Relaxed structures from a DFT study of these cases:
- a 2-atom Mo cluster on bare TiN(100)
- a single Mo adatom on bare TiN(100)
- a 3-atom Mo cluster on bare TiN(100)
- a 4-atom Mo cluster on bare TiN(100)
- a 5-atom Mo cluster on bare TiN(100)
- a 6-atom Mo cluster on bare TiN(100)

They can include metastable forms and reference structures, such as a clean host or a free molecule. Learned potentials proposed many of the starting structures, and made any amorphous part.

A slab (Mo3N52Ti52), relaxed in PBEsol with the first 52 atoms held:
107
Lattice="10.77 0 0 0 10.77 0 0 0 24.9" pbc="T T F"
N 0 0 2
Ti 2.071 0.414 2
N 4.142 0.828 2
Ti 6.214 1.243 2
N 8.285 1.657 2
Ti 10.356 2.071 2
N 1.657 2.485 2
Ti 3.728 2.9 2
N 5.799 3.314 2
Ti 7.87 3.728 2
N 9.942 4.142 2
Ti 1.243 4.556 2
N 3.314 4.971 2
Ti 5.385 5.385 2
N 7.456 5.799 2
Ti 9.527 6.214 2
N 0.828 6.628 2
Ti 2.9 7.042 2
N 4.971 7.456 2
Ti 7.042 7.87 2
N 9.113 8.285 2
Ti 0.414 8.699 2
N 2.485 9.113 2
Ti 4.556 9.527 2
N 6.628 9.942 2
Ti 8.699 10.356 2
Ti 0 0 4.112
N 2.071 0.414 4.112
Ti 4.142 0.828 4.112
N 6.214 1.243 4.112
Ti 8.285 1.657 4.112
N 10.356 2.071 4.112
Ti 1.657 2.485 4.112
N 3.728 2.9 4.112
Ti 5.799 3.314 4.112
N 7.87 3.728 4.112
Ti 9.942 4.142 4.112
N 1.243 4.556 4.112
Ti 3.314 4.971 4.112
N 5.385 5.385 4.112
Ti 7.456 5.799 4.112
N 9.527 6.214 4.112
Ti 0.828 6.628 4.112
N 2.9 7.042 4.112
Ti 4.971 7.456 4.112
N 7.042 7.87 4.112
Ti 9.113 8.285 4.112
N 0.414 8.699 4.112
Ti 2.485 9.113 4.112
N 4.556 9.527 4.112
Ti 6.628 9.942 4.112
N 8.699 10.356 4.112
Ti 2.077 0.415 6.192
N 4.145 0.832 6.215
Ti 6.212 1.255 6.202
N 8.282 1.655 6.233
Ti 10.355 2.078 6.178
N 1.661 2.486 6.231
Ti 3.728 2.904 6.205
N 5.795 3.317 6.239
N 9.942 4.135 6.193
N 3.314 4.975 6.238
Ti 5.384 5.381 6.204
N 7.449 5.802 6.248
Ti 9.529 6.209 6.25
N 0.833 6.628 6.248
Ti 2.893 7.041 6.201
N 4.968 7.461 6.216
Ti 7.051 7.868 6.198
N 9.112 8.288 6.22
Ti 0.41 8.683 6.193
N 2.488 9.116 6.213
Ti 4.561 9.535 6.191
N 6.627 9.946 6.214
Ti 8.696 10.35 6.198
N 0.002 10.767 6.212
Ti 7.864 3.739 6.272
Ti 1.243 4.568 6.273
Ti 0.011 0.003 8.187
Ti 4.151 0.828 8.198
Ti 8.284 1.588 8.234
Ti 1.685 2.427 8.231
Ti 5.748 3.288 8.241
Ti 9.967 4.003 8.248
Ti 3.367 4.982 8.237
Ti 4.946 7.484 8.196
Ti 9.098 8.368 8.21
Ti 2.496 9.141 8.194
Ti 6.609 9.949 8.194
N 10.372 2.003 8.293
N 7.866 3.739 8.347
N 1.239 4.565 8.348
Ti 7.344 5.859 8.299
N 9.519 6.248 8.259
Ti 0.91 6.718 8.302
N 4.558 9.541 8.347
N 2.08 0.409 8.355
N 6.203 1.238 8.361
N 3.731 2.895 8.371
N 5.362 5.404 8.37
N 2.915 7.075 8.36
N 7.025 7.889 8.354
N 0.428 8.711 8.352
N 8.695 10.357 8.37
Mo 9.581 5.927 10.211
Mo 8.383 3.976 10.253
Mo 0.667 4.59 10.255

A slab (Mo4N52Ti52, net moment 3.1 μB), relaxed in r2SCAN+rVV10 with the first 52 atoms held:
108
Lattice="10.77 0 0 0 10.77 0 0 0 24.9" pbc="T T F"
N 0 0 2
Ti 2.071 0.414 2
N 4.142 0.828 2
Ti 6.214 1.243 2
N 8.285 1.657 2
Ti 10.356 2.071 2
N 1.657 2.485 2
Ti 3.728 2.9 2
N 5.799 3.314 2
Ti 7.87 3.728 2
N 9.942 4.142 2
Ti 1.243 4.556 2
N 3.314 4.971 2
Ti 5.385 5.385 2
N 7.456 5.799 2
Ti 9.527 6.214 2
N 0.828 6.628 2
Ti 2.9 7.042 2
N 4.971 7.456 2
Ti 7.042 7.87 2
N 9.113 8.285 2
Ti 0.414 8.699 2
N 2.485 9.113 2
Ti 4.556 9.527 2
N 6.628 9.942 2
Ti 8.699 10.356 2
Ti 0 0 4.112
N 2.071 0.414 4.112
Ti 4.142 0.828 4.112
N 6.214 1.243 4.112
Ti 8.285 1.657 4.112
N 10.356 2.071 4.112
Ti 1.657 2.485 4.112
N 3.728 2.9 4.112
Ti 5.799 3.314 4.112
N 7.87 3.728 4.112
Ti 9.942 4.142 4.112
N 1.243 4.556 4.112
Ti 3.314 4.971 4.112
N 5.385 5.385 4.112
Ti 7.456 5.799 4.112
N 9.527 6.214 4.112
Ti 0.828 6.628 4.112
N 2.9 7.042 4.112
Ti 4.971 7.456 4.112
N 7.042 7.87 4.112
Ti 9.113 8.285 4.112
N 0.414 8.699 4.112
Ti 2.485 9.113 4.112
N 4.556 9.527 4.112
Ti 6.628 9.942 4.112
N 8.699 10.356 4.112
N -0.001 0.004 6.233
Ti 2.081 0.414 6.219
Ti 6.205 1.247 6.225
N 8.284 1.66 6.235
Ti 10.356 2.071 6.207
N 1.657 2.482 6.235
Ti 3.737 2.896 6.225
Ti 7.86 3.728 6.218
N 9.942 4.139 6.233
Ti 1.25 4.558 6.215
Ti 9.525 6.215 6.219
N 0.825 6.625 6.244
Ti 2.895 7.041 6.25
N 4.971 7.456 6.198
Ti 7.047 7.871 6.248
N 9.116 8.287 6.245
Ti 0.416 8.698 6.219
Ti 8.692 10.354 6.214
N 4.142 0.83 6.259
N 5.799 3.313 6.259
N 3.312 4.965 6.263
Ti 5.386 5.376 6.263
N 7.46 5.797 6.261
N 2.482 9.115 6.262
Ti 4.556 9.537 6.263
N 6.63 9.947 6.262
Ti 10.75 0.019 8.231
Ti 8.301 1.678 8.234
Ti 1.641 2.465 8.234
Ti 9.961 4.123 8.23
Ti 4.126 0.875 8.286
Ti 5.815 3.266 8.286
Ti 3.252 4.874 8.326
Ti 7.551 5.736 8.324
Ti 0.768 6.606 8.259
N 2.877 7.036 8.292
Ti 4.971 7.456 8.257
N 7.064 7.876 8.288
Ti 9.173 8.307 8.266
Ti 2.391 9.176 8.325
Ti 6.69 10.038 8.325
N 2.053 0.423 8.389
N 6.226 1.254 8.404
N 10.356 2.071 8.377
N 3.715 2.888 8.404
N 7.888 3.72 8.389
N 1.229 4.536 8.38
N 5.387 5.376 8.358
N 9.54 6.2 8.388
N 0.402 8.711 8.391
N 4.555 9.536 8.358
N 8.713 10.377 8.377
Mo 5.278 5.92 10.332
Mo 3.175 7.095 10.263
Mo 6.775 7.819 10.258
Mo 4.666 8.992 10.332

A slab (Mo4N52Ti52, net moment 2.7 μB), relaxed in r2SCAN+rVV10 with the first 52 atoms held:
108
Lattice="10.77 0 0 0 10.77 0 0 0 24.9" pbc="T T F"
N 0 0 2
Ti 2.071 0.414 2
N 4.142 0.828 2
Ti 6.214 1.243 2
N 8.285 1.657 2
Ti 10.356 2.071 2
N 1.657 2.485 2
Ti 3.728 2.9 2
N 5.799 3.314 2
Ti 7.87 3.728 2
N 9.942 4.142 2
Ti 1.243 4.556 2
N 3.314 4.971 2
Ti 5.385 5.385 2
N 7.456 5.799 2
Ti 9.527 6.214 2
N 0.828 6.628 2
Ti 2.9 7.042 2
N 4.971 7.456 2
Ti 7.042 7.87 2
N 9.113 8.285 2
Ti 0.414 8.699 2
N 2.485 9.113 2
Ti 4.556 9.527 2
N 6.628 9.942 2
Ti 8.699 10.356 2
Ti 0 0 4.112
N 2.071 0.414 4.112
Ti 4.142 0.828 4.112
N 6.214 1.243 4.112
Ti 8.285 1.657 4.112
N 10.356 2.071 4.112
Ti 1.657 2.485 4.112
N 3.728 2.9 4.112
Ti 5.799 3.314 4.112
N 7.87 3.728 4.112
Ti 9.942 4.142 4.112
N 1.243 4.556 4.112
Ti 3.314 4.971 4.112
N 5.385 5.385 4.112
Ti 7.456 5.799 4.112
N 9.527 6.214 4.112
Ti 0.828 6.628 4.112
N 2.9 7.042 4.112
Ti 4.971 7.456 4.112
N 7.042 7.87 4.112
Ti 9.113 8.285 4.112
N 0.414 8.699 4.112
Ti 2.485 9.113 4.112
N 4.556 9.527 4.112
Ti 6.628 9.942 4.112
N 8.699 10.356 4.112
Ti 2.069 0.409 6.22
Ti 10.354 2.066 6.216
N 1.655 2.487 6.234
Ti 3.731 2.896 6.215
N 5.797 3.317 6.249
Ti 7.868 3.729 6.218
N 9.944 4.144 6.233
Ti 1.243 4.557 6.208
N 3.311 4.969 6.233
Ti 5.388 5.384 6.219
N 7.458 5.796 6.249
Ti 9.524 6.217 6.215
N 0.831 6.626 6.234
Ti 2.901 7.048 6.216
Ti 0.417 8.704 6.22
N 6.628 9.942 6.191
N 0.004 0.002 6.253
N 4.137 0.832 6.265
Ti 6.212 1.251 6.254
N 8.288 1.662 6.265
N 4.967 7.451 6.265
Ti 7.043 7.862 6.254
N 9.119 8.281 6.265
N 2.482 9.111 6.253
Ti 4.546 9.526 6.257
Ti 8.709 10.357 6.258
Ti 1.638 2.503 8.233
Ti 9.96 4.161 8.232
Ti 3.296 4.952 8.232
Ti 0.847 6.61 8.233
Ti 6.628 9.942 8.248
Ti 0.052 0.018 8.28
Ti 4.049 0.89 8.334
N 6.209 1.259 8.302
Ti 8.346 1.75 8.335
Ti 5.779 3.37 8.271
Ti 7.476 5.743 8.27
Ti 4.91 7.363 8.334
N 7.046 7.854 8.302
Ti 9.206 8.223 8.335
Ti 2.433 9.094 8.281
N 4.544 9.524 8.315
N 8.711 10.359 8.316
N 2.06 0.427 8.398
N 10.366 2.09 8.386
N 3.71 2.91 8.385
N 7.882 3.739 8.395
N 1.243 4.556 8.377
N 5.373 5.374 8.396
N 9.546 6.203 8.385
N 2.89 7.023 8.385
N 0.425 8.687 8.398
Mo 6.285 0.882 10.266
Mo 6.972 8.231 10.267
Mo 4.975 9.61 10.28
Mo 8.281 10.274 10.282

A slab (Mo4N52Ti52, net moment 1.5 μB), relaxed in r2SCAN+rVV10 with the first 52 atoms held:
108
Lattice="10.77 0 0 0 10.77 0 0 0 24.9" pbc="T T F"
N 0 0 2
Ti 2.071 0.414 2
N 4.142 0.828 2
Ti 6.214 1.243 2
N 8.285 1.657 2
Ti 10.356 2.071 2
N 1.657 2.485 2
Ti 3.728 2.9 2
N 5.799 3.314 2
Ti 7.87 3.728 2
N 9.942 4.142 2
Ti 1.243 4.556 2
N 3.314 4.971 2
Ti 5.385 5.385 2
N 7.456 5.799 2
Ti 9.527 6.214 2
N 0.828 6.628 2
Ti 2.9 7.042 2
N 4.971 7.456 2
Ti 7.042 7.87 2
N 9.113 8.285 2
Ti 0.414 8.699 2
N 2.485 9.113 2
Ti 4.556 9.527 2
N 6.628 9.942 2
Ti 8.699 10.356 2
Ti 0 0 4.112
N 2.071 0.414 4.112
Ti 4.142 0.828 4.112
N 6.214 1.243 4.112
Ti 8.285 1.657 4.112
N 10.356 2.071 4.112
Ti 1.657 2.485 4.112
N 3.728 2.9 4.112
Ti 5.799 3.314 4.112
N 7.87 3.728 4.112
Ti 9.942 4.142 4.112
N 1.243 4.556 4.112
Ti 3.314 4.971 4.112
N 5.385 5.385 4.112
Ti 7.456 5.799 4.112
N 9.527 6.214 4.112
Ti 0.828 6.628 4.112
N 2.9 7.042 4.112
Ti 4.971 7.456 4.112
N 7.042 7.87 4.112
Ti 9.113 8.285 4.112
N 0.414 8.699 4.112
Ti 2.485 9.113 4.112
N 4.556 9.527 4.112
Ti 6.628 9.942 4.112
N 8.699 10.356 4.112
Ti 2.061 0.411 6.221
N 4.14 0.831 6.236
Ti 6.222 1.24 6.219
Ti 10.352 2.055 6.214
N 1.659 2.486 6.235
Ti 3.731 2.906 6.214
N 5.798 3.315 6.236
Ti 7.868 3.728 6.214
N 9.943 4.14 6.238
Ti 1.246 4.556 6.212
N 3.315 4.971 6.235
Ti 5.386 5.388 6.223
Ti 9.527 6.223 6.204
Ti 2.894 7.04 6.219
N 9.113 8.282 6.217
Ti 4.567 9.525 6.22
N 8.284 1.661 6.253
N 7.455 5.8 6.256
N 0.829 6.629 6.255
N 4.972 7.456 6.252
Ti 7.052 7.876 6.287
Ti 0.402 8.702 6.284
N 2.485 9.112 6.251
N 6.627 9.944 6.264
Ti 8.697 10.36 6.311
N 0 10.769 6.264
Ti 4.115 0.852 8.234
Ti 1.67 2.511 8.234
Ti 5.779 3.315 8.236
Ti 9.955 4.139 8.231
Ti 3.32 4.965 8.234
Ti 2.532 9.117 8.249
Ti 0.076 0.092 8.335
Ti 8.273 1.727 8.283
Ti 7.466 5.738 8.282
N 9.539 6.163 8.294
Ti 0.845 6.571 8.277
Ti 4.933 7.428 8.25
Ti 9.122 8.233 8.329
Ti 6.518 10.005 8.335
N 8.688 10.406 8.325
N 2.082 0.432 8.393
N 6.189 1.262 8.381
N 10.371 2.091 8.379
N 3.728 2.909 8.383
N 7.869 3.732 8.399
N 1.247 4.554 8.389
N 5.375 5.378 8.386
N 2.908 7.035 8.388
N 7.014 7.843 8.384
N 0.45 8.68 8.384
N 4.538 9.536 8.397
Mo 8.724 10.226 10.316
Mo 7.673 8.115 10.433
Mo 10.503 8.677 10.437
Mo 9.176 7.968 12.252

A slab (Mo4N52Ti52, net moment 0.5 μB), relaxed in r2SCAN+rVV10 with the first 52 atoms held:
108
Lattice="10.77 0 0 0 10.77 0 0 0 24.9" pbc="T T F"
N 0 0 2
Ti 2.071 0.414 2
N 4.142 0.828 2
Ti 6.214 1.243 2
N 8.285 1.657 2
Ti 10.356 2.071 2
N 1.657 2.485 2
Ti 3.728 2.9 2
N 5.799 3.314 2
Ti 7.87 3.728 2
N 9.942 4.142 2
Ti 1.243 4.556 2
N 3.314 4.971 2
Ti 5.385 5.385 2
N 7.456 5.799 2
Ti 9.527 6.214 2
N 0.828 6.628 2
Ti 2.9 7.042 2
N 4.971 7.456 2
Ti 7.042 7.87 2
N 9.113 8.285 2
Ti 0.414 8.699 2
N 2.485 9.113 2
Ti 4.556 9.527 2
N 6.628 9.942 2
Ti 8.699 10.356 2
Ti 0 0 4.112
N 2.071 0.414 4.112
Ti 4.142 0.828 4.112
N 6.214 1.243 4.112
Ti 8.285 1.657 4.112
N 10.356 2.071 4.112
Ti 1.657 2.485 4.112
N 3.728 2.9 4.112
Ti 5.799 3.314 4.112
N 7.87 3.728 4.112
Ti 9.942 4.142 4.112
N 1.243 4.556 4.112
Ti 3.314 4.971 4.112
N 5.385 5.385 4.112
Ti 7.456 5.799 4.112
N 9.527 6.214 4.112
Ti 0.828 6.628 4.112
N 2.9 7.042 4.112
Ti 4.971 7.456 4.112
N 7.042 7.87 4.112
Ti 9.113 8.285 4.112
N 0.414 8.699 4.112
Ti 2.485 9.113 4.112
N 4.556 9.527 4.112
Ti 6.628 9.942 4.112
N 8.699 10.356 4.112
Ti 2.06 0.42 6.208
N 4.142 0.83 6.239
Ti 6.229 1.236 6.222
N 1.655 2.487 6.249
Ti 3.727 2.904 6.216
N 5.799 3.313 6.235
Ti 7.869 3.719 6.214
Ti 1.245 4.55 6.217
N 3.313 4.971 6.234
Ti 5.379 5.385 6.216
N 7.453 5.797 6.236
Ti 9.532 6.219 6.217
Ti 2.895 7.037 6.223
N 4.969 7.454 6.236
Ti 7.046 7.885 6.222
Ti 4.56 9.525 6.213
N 0.002 10.769 6.233
N 8.286 1.66 6.273
Ti 10.352 2.062 6.263
N 9.941 4.142 6.252
N 0.827 6.63 6.255
N 9.11 8.287 6.259
Ti 0.403 8.711 6.288
N 2.484 9.112 6.256
N 6.625 9.942 6.251
Ti 8.698 10.361 6.292
Ti 4.139 0.842 8.232
Ti 5.783 3.319 8.232
Ti 3.322 4.979 8.235
Ti 7.433 5.775 8.231
Ti 4.969 7.435 8.233
N 2.12 0.426 8.308
Ti 8.24 1.719 8.337
Ti 1.703 2.526 8.284
Ti 9.934 4.182 8.252
Ti 0.849 6.587 8.253
Ti 9.059 8.184 8.324
Ti 2.54 9.107 8.265
Ti 6.553 9.927 8.286
N 8.653 10.368 8.306
Ti 0.065 0.016 8.37
N 6.199 1.252 8.377
N 10.358 2.11 8.36
N 3.735 2.905 8.389
N 7.857 3.732 8.384
N 1.251 4.569 8.383
N 5.379 5.382 8.383
N 9.515 6.193 8.397
N 2.904 7.034 8.388
N 7.017 7.836 8.364
N 0.424 8.67 8.396
N 4.547 9.521 8.399
Mo 8.773 10.256 10.337
Mo 0.079 9.368 10.438
Mo 10.525 1.42 10.51
Mo 10.222 0.249 12.335

A slab (Mo4N52Ti52), relaxed in RPBE with the first 52 atoms held:
108
Lattice="10.77 0 0 0 10.77 0 0 0 24.9" pbc="T T F"
N 0 0 2
Ti 2.071 0.414 2
N 4.142 0.828 2
Ti 6.214 1.243 2
N 8.285 1.657 2
Ti 10.356 2.071 2
N 1.657 2.485 2
Ti 3.728 2.9 2
N 5.799 3.314 2
Ti 7.87 3.728 2
N 9.942 4.142 2
Ti 1.243 4.556 2
N 3.314 4.971 2
Ti 5.385 5.385 2
N 7.456 5.799 2
Ti 9.527 6.214 2
N 0.828 6.628 2
Ti 2.9 7.042 2
N 4.971 7.456 2
Ti 7.042 7.87 2
N 9.113 8.285 2
Ti 0.414 8.699 2
N 2.485 9.113 2
Ti 4.556 9.527 2
N 6.628 9.942 2
Ti 8.699 10.356 2
Ti 0 0 4.112
N 2.071 0.414 4.112
Ti 4.142 0.828 4.112
N 6.214 1.243 4.112
Ti 8.285 1.657 4.112
N 10.356 2.071 4.112
Ti 1.657 2.485 4.112
N 3.728 2.9 4.112
Ti 5.799 3.314 4.112
N 7.87 3.728 4.112
Ti 9.942 4.142 4.112
N 1.243 4.556 4.112
Ti 3.314 4.971 4.112
N 5.385 5.385 4.112
Ti 7.456 5.799 4.112
N 9.527 6.214 4.112
Ti 0.828 6.628 4.112
N 2.9 7.042 4.112
Ti 4.971 7.456 4.112
N 7.042 7.87 4.112
Ti 9.113 8.285 4.112
N 0.414 8.699 4.112
Ti 2.485 9.113 4.112
N 4.556 9.527 4.112
Ti 6.628 9.942 4.112
N 8.699 10.356 4.112
Ti 10.356 2.071 6.246
N 4.971 7.456 6.245
N 10.769 0.003 6.268
Ti 2.076 0.413 6.26
N 4.142 0.831 6.292
Ti 6.21 1.245 6.264
N 8.286 1.659 6.269
N 1.656 2.483 6.269
Ti 3.731 2.897 6.264
N 5.8 3.311 6.292
Ti 7.866 3.729 6.26
N 9.943 4.139 6.268
Ti 1.248 4.556 6.257
N 3.313 4.968 6.307
Ti 5.386 5.376 6.311
N 7.458 5.798 6.307
Ti 9.525 6.212 6.262
N 0.825 6.625 6.278
Ti 2.895 7.041 6.3
Ti 7.046 7.872 6.3
N 9.117 8.287 6.279
Ti 0.416 8.7 6.262
N 2.483 9.115 6.307
Ti 4.556 9.536 6.311
N 6.629 9.945 6.307
Ti 8.693 10.356 6.258
Ti 10.752 0.018 8.295
Ti 4.125 0.879 8.336
Ti 8.301 1.676 8.297
Ti 1.641 2.466 8.297
Ti 5.816 3.263 8.336
Ti 9.96 4.124 8.295
Ti 0.77 6.607 8.313
Ti 4.971 7.456 8.32
Ti 9.171 8.305 8.313
Ti 3.252 4.875 8.395
N 5.388 5.372 8.443
Ti 7.55 5.734 8.394
N 2.878 7.037 8.393
N 7.064 7.876 8.393
Ti 2.392 9.178 8.395
N 4.553 9.54 8.443
Ti 6.69 10.038 8.395
N 2.054 0.426 8.484
N 6.224 1.254 8.495
N 10.356 2.071 8.459
N 3.718 2.888 8.495
N 7.887 3.716 8.484
N 1.228 4.54 8.476
N 9.538 6.204 8.483
N 0.404 8.708 8.483
N 8.714 10.372 8.476
Mo 5.29 5.865 10.445
Mo 3.221 7.107 10.387
Mo 6.72 7.806 10.387
Mo 4.651 9.048 10.445

A slab (Mo4N52Ti52), relaxed in PBEsol with the first 52 atoms held:
108
Lattice="10.77 0 0 0 10.77 0 0 0 24.9" pbc="T T F"
N 0 0 2
Ti 2.071 0.414 2
N 4.142 0.828 2
Ti 6.214 1.243 2
N 8.285 1.657 2
Ti 10.356 2.071 2
N 1.657 2.485 2
Ti 3.728 2.9 2
N 5.799 3.314 2
Ti 7.87 3.728 2
N 9.942 4.142 2
Ti 1.243 4.556 2
N 3.314 4.971 2
Ti 5.385 5.385 2
N 7.456 5.799 2
Ti 9.527 6.214 2
N 0.828 6.628 2
Ti 2.9 7.042 2
N 4.971 7.456 2
Ti 7.042 7.87 2
N 9.113 8.285 2
Ti 0.414 8.699 2
N 2.485 9.113 2
Ti 4.556 9.527 2
N 6.628 9.942 2
Ti 8.699 10.356 2
Ti 0 0 4.112
N 2.071 0.414 4.112
Ti 4.142 0.828 4.112
N 6.214 1.243 4.112
Ti 8.285 1.657 4.112
N 10.356 2.071 4.112
Ti 1.657 2.485 4.112
N 3.728 2.9 4.112
Ti 5.799 3.314 4.112
N 7.87 3.728 4.112
Ti 9.942 4.142 4.112
N 1.243 4.556 4.112
Ti 3.314 4.971 4.112
N 5.385 5.385 4.112
Ti 7.456 5.799 4.112
N 9.527 6.214 4.112
Ti 0.828 6.628 4.112
N 2.9 7.042 4.112
Ti 4.971 7.456 4.112
N 7.042 7.87 4.112
Ti 9.113 8.285 4.112
N 0.414 8.699 4.112
Ti 2.485 9.113 4.112
N 4.556 9.527 4.112
Ti 6.628 9.942 4.112
N 8.699 10.356 4.112
N 10.769 0.004 6.212
Ti 2.079 0.413 6.197
N 4.141 0.832 6.234
Ti 6.208 1.245 6.2
N 8.286 1.66 6.214
Ti 10.356 2.071 6.186
N 1.656 2.482 6.214
Ti 3.733 2.897 6.2
N 5.8 3.31 6.234
Ti 7.863 3.729 6.197
N 9.943 4.138 6.212
Ti 1.249 4.557 6.194
N 3.312 4.964 6.243
Ti 5.386 5.373 6.247
N 7.46 5.795 6.243
Ti 9.525 6.212 6.197
N 0.823 6.625 6.22
Ti 2.893 7.041 6.229
N 4.971 7.456 6.175
Ti 7.049 7.872 6.229
N 9.118 8.288 6.22
Ti 0.417 8.7 6.197
N 2.481 9.117 6.243
Ti 4.555 9.539 6.246
N 6.63 9.948 6.243
Ti 8.692 10.355 6.194
Ti 10.752 0.018 8.193
Ti 4.126 0.878 8.235
Ti 8.299 1.677 8.196
Ti 1.642 2.466 8.196
Ti 5.815 3.264 8.235
Ti 9.96 4.124 8.193
Ti 0.768 6.606 8.211
Ti 4.971 7.456 8.193
Ti 9.173 8.306 8.211
N 10.356 2.071 8.342
Ti 3.251 4.872 8.281
N 5.386 5.378 8.335
Ti 7.552 5.734 8.281
N 2.878 7.037 8.273
N 7.064 7.876 8.273
Ti 2.389 9.178 8.281
N 4.555 9.534 8.336
Ti 6.69 10.04 8.282
N 2.053 0.426 8.364
N 6.224 1.255 8.374
N 3.717 2.887 8.374
N 7.888 3.716 8.364
N 1.227 4.538 8.354
N 9.54 6.202 8.362
N 0.402 8.71 8.362
N 8.714 10.375 8.354
Mo 3.214 7.104 10.218
Mo 6.728 7.808 10.217
Mo 5.282 5.902 10.284
Mo 4.659 9.01 10.284

A slab (Mo4N52Ti52, net moment 0.7 μB), relaxed in RPBE with the first 52 atoms held:
108
Lattice="10.77 0 0 0 10.77 0 0 0 24.9" pbc="T T F"
N 0 0 2
Ti 2.071 0.414 2
N 4.142 0.828 2
Ti 6.214 1.243 2
N 8.285 1.657 2
Ti 10.356 2.071 2
N 1.657 2.485 2
Ti 3.728 2.9 2
N 5.799 3.314 2
Ti 7.87 3.728 2
N 9.942 4.142 2
Ti 1.243 4.556 2
N 3.314 4.971 2
Ti 5.385 5.385 2
N 7.456 5.799 2
Ti 9.527 6.214 2
N 0.828 6.628 2
Ti 2.9 7.042 2
N 4.971 7.456 2
Ti 7.042 7.87 2
N 9.113 8.285 2
Ti 0.414 8.699 2
N 2.485 9.113 2
Ti 4.556 9.527 2
N 6.628 9.942 2
Ti 8.699 10.356 2
Ti 0 0 4.112
N 2.071 0.414 4.112
Ti 4.142 0.828 4.112
N 6.214 1.243 4.112
Ti 8.285 1.657 4.112
N 10.356 2.071 4.112
Ti 1.657 2.485 4.112
N 3.728 2.9 4.112
Ti 5.799 3.314 4.112
N 7.87 3.728 4.112
Ti 9.942 4.142 4.112
N 1.243 4.556 4.112
Ti 3.314 4.971 4.112
N 5.385 5.385 4.112
Ti 7.456 5.799 4.112
N 9.527 6.214 4.112
Ti 0.828 6.628 4.112
N 2.9 7.042 4.112
Ti 4.971 7.456 4.112
N 7.042 7.87 4.112
Ti 9.113 8.285 4.112
N 0.414 8.699 4.112
Ti 2.485 9.113 4.112
N 4.556 9.527 4.112
Ti 6.628 9.942 4.112
N 8.699 10.356 4.112
Ti 7.867 3.73 6.25
Ti 9.528 6.224 6.243
Ti 2.065 0.411 6.267
N 4.139 0.83 6.273
Ti 6.216 1.238 6.265
N 8.284 1.659 6.293
Ti 10.357 2.055 6.257
N 1.659 2.485 6.272
Ti 3.728 2.904 6.257
N 5.798 3.314 6.271
N 9.943 4.141 6.273
Ti 1.249 4.557 6.256
N 3.315 4.972 6.271
Ti 5.383 5.387 6.266
N 7.455 5.801 6.293
N 0.829 6.63 6.292
Ti 2.897 7.042 6.264
N 4.973 7.456 6.294
Ti 7.051 7.879 6.338
N 9.113 8.284 6.268
Ti 0.403 8.704 6.335
N 2.484 9.111 6.291
Ti 4.563 9.525 6.264
N 6.628 9.943 6.311
N -0.001 10.768 6.311
Ti 8.697 10.358 6.379
Ti 4.117 0.851 8.302
Ti 8.271 1.736 8.337
Ti 1.67 2.512 8.3
Ti 5.779 3.315 8.297
Ti 9.955 4.138 8.29
Ti 3.32 4.966 8.299
Ti 7.464 5.743 8.334
Ti 0.845 6.574 8.331
Ti 4.939 7.431 8.322
Ti 2.525 9.112 8.322
Ti 0.081 0.087 8.405
N 9.538 6.173 8.375
Ti 9.122 8.235 8.401
Ti 6.516 9.999 8.405
N 8.687 10.408 8.418
N 2.082 0.431 8.49
N 6.19 1.265 8.473
N 10.369 2.095 8.47
N 3.728 2.908 8.47
N 7.869 3.734 8.485
N 1.248 4.554 8.478
N 5.377 5.378 8.473
N 2.908 7.034 8.478
N 7.023 7.838 8.494
N 0.444 8.673 8.494
N 4.539 9.534 8.494
Mo 8.716 10.264 10.417
Mo 7.667 8.135 10.613
Mo 10.502 8.7 10.62
Mo 9.202 7.842 12.327
